Relaxed point defects in Na3Te2B3O12 (Ia-3d)

Each is one defect in a periodic cell, named by the atoms that it adds and removes. Nearby atoms may have rearranged, and its site needn't be the most stable one. Unless it was free, the lattice is the bulk crystal's, which may come from another functional.

One O vacancy (B12Na12O47Te8), relaxed in r2SCAN:
79
Lattice="5.688 5.688 -5.688 5.688 5.688 5.688 5.688 -5.688 5.688" pbc="T T T"
O 6.734 3.373 -3.331
Na 7.097 5.699 -2.762
O 9.013 4.618 -2.329
Na 5.684 2.927 -1.388
O 8.022 2.363 -1.061
O 3.348 3.278 -1.059
O 9.047 8.07 -1.031
O 10.814 3.866 -0.525
O 7.486 6.208 -0.54
Te 5.7 0.027 -0.022
Te 11.363 0.008 0.05
B 8.53 1.428 -0.005
Na 8.463 4.281 -0.003
B 8.504 7.077 -0.041
Na 2.877 1.408 0.05
O 1.788 -0.483 0.512
O 7.495 0.499 0.528
O 5.16 1.795 0.476
O 9.584 6.144 0.532
O 10.844 9.586 0.462
O 6.232 3.901 0.559
O 9.069 2.368 1.039
B 5.716 2.881 1.416
Na 11.385 2.853 1.387
B 11.386 8.514 1.415
O 5.204 -0.524 1.772
O 10.907 0.528 1.833
O 11.886 5.157 1.765
O 9.03 -1.051 2.328
O 3.308 1.044 2.321
O 6.762 2.317 2.394
O 4.633 3.365 2.387
O 8.093 4.665 2.388
O 10.322 8.002 2.355
Te 8.545 -2.829 2.849
B 4.258 0.005 2.827
Na 7.096 -0.009 2.83
Te 8.561 2.805 2.841
Te 14.21 2.848 2.841
Na 10.026 5.719 2.801
B 12.816 5.694 2.823
B 9.971 -0.004 2.913
O 10.319 3.449 3.22
B 7.441 5.545 3.244
O 6.734 -2.367 3.292
O 12.422 2.348 3.291
O 8.995 1.034 3.38
O 13.76 4.656 3.353
O 8.118 6.724 3.469
O 6.23 5.209 3.84
O 5.183 0.534 3.882
O 11.877 6.255 3.874
O 10.876 -0.488 3.98
B 5.677 -2.867 4.242
B 11.346 2.891 4.208
Na 5.679 2.826 4.266
O 8.009 3.326 4.624
O 7.411 -0.524 5.094
O 10.77 1.929 5.053
O 9.588 5.19 5.148
O 15.286 6.151 5.149
O 6.213 -3.916 5.2
O 11.939 3.957 5.162
B 8.473 -1.459 5.706
Te 5.666 -0.02 5.663
Na 8.495 1.388 5.677
B 8.555 4.244 5.686
Na 14.202 4.253 5.703
Te 11.292 0.12 5.805
O 9.445 -0.582 6.212
O 6.207 1.785 6.161
O 7.947 -2.426 6.733
O 9.056 3.314 6.73
O 13.623 2.287 6.804
Na 11.346 2.907 7.033
O 8.067 1.059 7.979
Na 9.986 -0.023 8.482
Te 8.532 2.837 8.52
O 10.342 2.267 8.953
